Relaxed structures from a DFT study of gaseous BH2(NHMe); name: (methylamino)borane

They can include metastable forms and fragments. An ion may have rearranged or come apart. Learned potentials proposed many of the starting structures.

The neutral form of BH2(NHMe) (1 B, 1 C, 6 H and 1 N atoms, singlet), relaxed in ωB97X-D3(BJ):
9
pbc="F F F"
B -0.638 0.245 1.236
H -0.603 1.005 2.162
H -1.417 -0.665 1.185
C 0.358 -0.386 -1.013
N 0.253 0.427 0.187
H 1.35 -0.841 -1.1
H -0.384 -1.183 -0.966
H 0.172 0.207 -1.914
H 0.91 1.191 0.223

The cation of BH2(NHMe) (1 B, 1 C, 6 H and 1 N atoms, charge +1, doublet), relaxed in ωB97X-D3(BJ):
9
pbc="F F F"
B -0.708 0.266 1.246
H -0.239 0.401 2.333
H -1.83 -0.046 0.999
C 0.419 -0.459 -0.959
N 0.195 0.485 0.102
H 1.497 -0.606 -1.097
H -0.096 -1.397 -0.765
H 0.041 -0.004 -1.889
H 0.722 1.36 0.031

The neutral form of BH(NHMe) (1 B, 1 C, 5 H and 1 N atoms, doublet), relaxed in ωB97X-D3(BJ):
8
pbc="F F F"
B -0.267 0.916 -1.282
H -1.083 1.647 -1.763
C 0.559 -0.633 0.547
N -0.403 0.268 -0.076
H 0.882 -0.251 1.52
H 0.13 -1.629 0.687
H 1.43 -0.717 -0.102
H -1.247 0.4 0.468

The cation of BH(NHMe) (1 B, 1 C, 5 H and 1 N atoms, charge +1, singlet), relaxed in ωB97X-D3(BJ):
8
pbc="F F F"
B -0.557 0.963 -1.058
H -0.553 1.566 -2.064
C 0.556 -0.633 0.511
N -0.545 0.282 0.06
H 0.946 -0.255 1.454
H 0.139 -1.631 0.63
H 1.345 -0.646 -0.239
H -1.33 0.353 0.707

The anion of BH(NHMe) (1 B, 1 C, 5 H and 1 N atoms, charge -1, singlet), relaxed in ωB97X-D3(BJ):
8
pbc="F F F"
B -0.346 0.919 -1.337
H -1.389 1.588 -1.431
C 0.617 -0.617 0.47
N -0.393 0.27 -0.068
H 1.05 -0.236 1.408
H 0.224 -1.627 0.666
H 1.412 -0.691 -0.276
H -1.175 0.395 0.567
